Relaxed crystal structures

KBa(BH4)2 (R-3m), relaxed in r2SCAN+rVV10:
{"group": "R-3m", "cell": {"a": 4.554, "c": 22.902}, "sites": [["K", "3a", 0, 0, 0], ["Ba", "3b", 0, 0, 0.5], ["B", "6c", 0, 0, 0.2523], ["H", "6c", 0, 0, 0.1977], ["H", "18h", 0.1469, 0.8531, 0.2699]]}

K2BH4 (P3m1), relaxed in r2SCAN+rVV10:
{"group": "P3m1", "cell": {"a": 4.588, "c": 8.051}, "sites": [["K", "1b", "1/3", "2/3", 0.252], ["K", "1c", "2/3", "1/3", 0.7645], ["B", "1a", 0, 0, 0.0093], ["H", "1a", 0, 0, 0.1617], ["H", "3d", 0.1453, 0.8547, 0.9591]]}

K2Ag2BH4 (R3m), relaxed in r2SCAN+rVV10:
{"group": "R3m", "cell": {"a": 4.692, "c": 24.738}, "sites": [["K", "3a", 0, 0, 0.4103], ["K", "3a", 0, 0, 0.5947], ["Ag", "3a", 0, 0, 0.1688], ["Ag", "3a", 0, 0, 0.8363], ["B", "3a", 0, 0, 0.002], ["H", "3a", 0, 0, 0.0518], ["H", "9b", 0.142, 0.858, 0.9854]]}

Cs2BH4 (P3m1), relaxed in r2SCAN+rVV10:
{"group": "P3m1", "cell": {"a": 5.108, "c": 9.145}, "sites": [["Cs", "1b", "1/3", "2/3", 0.236], ["Cs", "1c", "2/3", "1/3", 0.7645], ["B", "1a", 0, 0, 0.0002], ["H", "1a", 0, 0, 0.1344], ["H", "3d", 0.1309, 0.8691, 0.9558]]}

K2Ag3BH4 (P3), relaxed in r2SCAN+rVV10:
{"group": "P3", "cell": {"a": 4.774, "c": 9.553}, "sites": [["K", "1b", "1/3", "2/3", 0.196], ["K", "1c", "2/3", "1/3", 0.8144], ["Ag", "3d", 0.3322, 0.0001, 0.5054], ["B", "1a", 0, 0, 0.0048], ["H", "1a", 0, 0, 0.1332], ["H", "3d", 0.1382, 0.8592, 0.9613]]}

K2Ag3BH4 (P3), relaxed in r2SCAN:
{"group": "P3", "cell": {"a": 4.786, "c": 9.778}, "sites": [["K", "1b", "1/3", "2/3", 0.196], ["K", "1c", "2/3", "1/3", 0.8132], ["Ag", "3d", 0.3322, 0, 0.5049], ["B", "1a", 0, 0, 0.0048], ["H", "1a", 0, 0, 0.1301], ["H", "3d", 0.1388, 0.8606, 0.9626]]}

Cs2Ag3BH4 (P3), relaxed in r2SCAN+rVV10:
{"group": "P3", "cell": {"a": 4.813, "c": 11.004}, "sites": [["Cs", "1b", "1/3", "2/3", 0.2054], ["Cs", "1c", "2/3", "1/3", 0.7968], ["Ag", "3d", 0.332, 0, 0.5011], ["B", "1a", 0, 0, 0.002], ["H", "1a", 0, 0, 0.1134], ["H", "3d", 0.1387, 0.8607, 0.966]]}

K2Au3BH4 (P3), relaxed in r2SCAN+rVV10:
{"group": "P3", "cell": {"a": 4.765, "c": 9.363}, "sites": [["K", "1b", "1/3", "2/3", 0.1964], ["K", "1c", "2/3", "1/3", 0.8096], ["Au", "3d", 0.332, 0, 0.5032], ["B", "1a", 0, 0, 0.0024], ["H", "1a", 0, 0, 0.1334], ["H", "3d", 0.1399, 0.8604, 0.9579]]}

K2Cd3BH4 (P3), relaxed in r2SCAN+rVV10:
{"group": "P3", "cell": {"a": 4.928, "c": 10.116}, "sites": [["K", "1b", "1/3", "2/3", 0.1725], ["K", "1c", "2/3", "1/3", 0.8185], ["Cd", "3d", 0.3321, 0, 0.4956], ["B", "1a", 0, 0, -0.006], ["H", "1a", 0, 0, 0.1152], ["H", "3d", 0.1351, 0.8644, 0.9525]]}

Rb2Ag3BH4 (P3), relaxed in r2SCAN+rVV10:
{"group": "P3", "cell": {"a": 4.786, "c": 10.237}, "sites": [["Rb", "1b", "1/3", "2/3", 0.1987], ["Rb", "1c", "2/3", "1/3", 0.8051], ["Ag", "3d", 0.332, 0, 0.5021], ["B", "1a", 0, 0, 0.0025], ["H", "1a", 0, 0, 0.1223], ["H", "3d", 0.1395, 0.8606, 0.9628]]}

K2Ag3BH4 (R3), relaxed in r2SCAN+rVV10:
{"group": "R3", "cell": {"a": 4.765, "c": 28.856}, "sites": [["K", "3a", 0, 0, 0.397], ["K", "3a", 0, 0, 0.6033], ["Ag", "9b", 0.3334, 0.0028, 0.1669], ["B", "3a", 0, 0, 0.0001], ["H", "3a", 0, 0, 0.0426], ["H", "9b", 0.1393, 0.8597, 0.9857]]}

K2Ag3BH4 (P-3), relaxed in r2SCAN+rVV10:
{"group": "P-3", "cell": {"a": 4.806, "c": 20.124}, "sites": [["K", "2d", "1/3", "2/3", 0.2894], ["K", "2d", "1/3", "2/3", 0.8943], ["Ag", "6g", 0.3337, 0.002, 0.4377], ["B", "2c", 0, 0, 0.1948], ["H", "2c", 0, 0, 0.2556], ["H", "6g", 0.1388, 0.8613, 0.1741]]}

K2Ag3BH4 (P3m1), relaxed in r2SCAN:
{"group": "P3m1", "cell": {"a": 4.767, "c": 9.608}, "sites": [["K", "1a", 0, 0, 0], ["K", "1b", "1/3", "2/3", 0.3905], ["Ag", "1a", 0, 0, 0.6662], ["Ag", "1b", "1/3", "2/3", 0.724], ["Ag", "1c", "2/3", "1/3", 0.6944], ["B", "1c", "2/3", "1/3", 0.1952], ["H", "1c", "2/3", "1/3", 0.0676], ["H", "3d", 0.8063, 0.1937, 0.2381]]}

Cs2Ag3BH4 (P3m1), relaxed in r2SCAN+rVV10:
{"group": "P3m1", "cell": {"a": 4.791, "c": 10.901}, "sites": [["Cs", "1a", 0, 0, 0], ["Cs", "1b", "1/3", "2/3", 0.4139], ["Ag", "1a", 0, 0, 0.6851], ["Ag", "1b", "1/3", "2/3", 0.7288], ["Ag", "1c", "2/3", "1/3", 0.7066], ["B", "1c", "2/3", "1/3", 0.206], ["H", "1c", "2/3", "1/3", 0.0936], ["H", "3d", 0.8063, 0.1937, 0.2423]]}

Cs2Ag3BH4 (R3m), relaxed in r2SCAN+rVV10:
{"group": "R3m", "cell": {"a": 5.385, "c": 27.55}, "sites": [["Cs", "3a", 0, 0, 0.4058], ["Cs", "3a", 0, 0, 0.599], ["Ag", "9b", 0.8334, 0.1666, 0.169], ["B", "3a", 0, 0, 0.0011], ["H", "3a", 0, 0, 0.0457], ["H", "9b", 0.124, 0.876, 0.9859]]}

Cs2Ag3BH4 (R3m), relaxed in r2SCAN+rVV10:
{"group": "R3m", "cell": {"a": 4.804, "c": 32.538}, "sites": [["Cs", "3a", 0, 0, 0.7354], ["Cs", "3a", 0, 0, 0.2638], ["Ag", "3a", 0, 0, 0.8401], ["Ag", "3a", 0, 0, 0.159], ["Ag", "3a", 0, 0, 0.4997], ["B", "3a", 0, 0, -0.0001], ["H", "3a", 0, 0, 0.0376], ["H", "9b", 0.8607, 0.1393, 0.9878]]}

K2Ag3BH4 (P3m1), relaxed in r2SCAN+rVV10:
{"group": "P3m1", "cell": {"a": 4.719, "c": 9.497}, "sites": [["K", "1a", 0, 0, 0], ["K", "1b", "1/3", "2/3", 0.3897], ["Ag", "1a", 0, 0, 0.6622], ["Ag", "1b", "1/3", "2/3", 0.7269], ["Ag", "1c", "2/3", "1/3", 0.6936], ["B", "1c", "2/3", "1/3", 0.195], ["H", "1c", "2/3", "1/3", 0.0658], ["H", "3d", 0.8078, 0.1922, 0.2385]]}
